Relaxed structures from a DFT study of the aqueous cleavage of the Si-B bond of SiH2(OH)-BH3⁻ (a cluster model of boron-doped silicon) by water; 3 further explicit waters

They can include metastable forms and fragments. Learned potentials proposed many of the starting structures.

The reactants' complex (1 B, 14 H, 5 O and 1 Si atoms, charge -1, singlet), relaxed in B3LYP-D4 in a continuum of water:
21
pbc="F F F"
O 0.254 -1.031 -1.386
Si -0.391 -2.158 -0.278
B -0.31 -1.635 1.645
O 0.844 1.438 1.489
O -1.372 1.021 -2.06
O 2.402 0.426 -0.504
O -0.927 2.846 -0.078
H 0.185 1.964 0.972
H -1.767 -2.362 -0.849
H 0.293 -3.464 -0.602
H 0.868 -1.465 1.981
H -0.96 -0.595 1.821
H -0.81 -2.547 2.315
H 3.097 -0.118 -0.103
H 0.375 0.607 1.706
H -1.098 1.338 -2.934
H -0.769 0.256 -1.859
H 1.918 0.831 0.263
H 1.071 -0.563 -1.083
H -1.779 3.005 0.354
H -1.124 2.208 -0.812

The products' complex (1 B, 14 H, 5 O and 1 Si atoms, charge -1, singlet), relaxed in B3LYP-D4 in a continuum of water:
21
pbc="F F F"
O 0.885 1.009 1.163
Si 2.132 1.186 0.084
B -1.795 1.598 -0.492
O -0.543 -2.9 -0.122
O 0.324 -1.546 2.097
O 2.224 -0.069 -0.967
O -0.129 -0.878 -1.933
H -0.001 1.344 0.874
H 1.953 2.474 -0.627
H 3.384 1.168 0.868
H -2.775 2.275 -0.825
H -0.88 1.746 -1.313
H -2.108 0.403 -0.416
H -0.283 -2.437 0.715
H -1.483 -3.109 -0.012
H 0.507 -0.621 1.811
H -1.416 1.99 0.627
H -0.708 -0.156 -1.61
H -0.333 -1.466 2.805
H -0.326 -1.636 -1.328
H 1.374 -0.376 -1.396

An intermediate (1 B, 14 H, 5 O and 1 Si atoms, charge -1, singlet), relaxed in B3LYP-D4 in a continuum of water:
21
pbc="F F F"
O -0.241 -0.011 0.464
Si -1.616 -0.749 0.163
B -2.347 -1.653 -1.941
O 2.929 1.695 0.97
O 0.551 2.386 -0.38
O 0.708 0.976 2.825
O 2.239 -0.971 0.357
H -1.334 -1.032 -1.409
H -2.806 0.119 0.284
H -1.771 -2.046 0.857
H -1.808 -2.676 -2.318
H -3.211 -1.846 -1.101
H -2.678 -0.853 -2.796
H 2.182 2.081 0.459
H 2.857 0.738 0.754
H 0.194 1.488 -0.122
H 0.624 2.361 -1.346
H 1.544 1.319 2.458
H 0.274 0.584 2.026
H 1.282 -0.681 0.353
H 2.429 -1.228 -0.557

An intermediate (1 B, 14 H, 5 O and 1 Si atoms, charge -1, singlet), relaxed in B3LYP-D4 in a continuum of water:
21
pbc="F F F"
O 1.121 -1.546 -0.517
Si 0.399 -1.008 -1.889
B -0.508 1.006 -2.163
O -0.401 -1.857 1.567
O 2.199 0.649 1.168
O -0.145 0.524 2.392
O -1.907 1.965 1.088
H 0.542 -1.73 0.298
H -0.78 -1.835 -2.198
H 1.47 -0.944 -2.893
H -0.487 0.266 -3.144
H -1.647 1.185 -1.79
H 0.228 1.956 -2.31
H -0.03 -2.468 2.221
H -0.313 -0.902 1.983
H 2.079 -0.079 0.532
H 0.011 0.409 -1.149
H 1.334 0.643 1.684
H -0.165 0.633 3.353
H -1.77 1.718 0.161
H -1.23 1.415 1.605
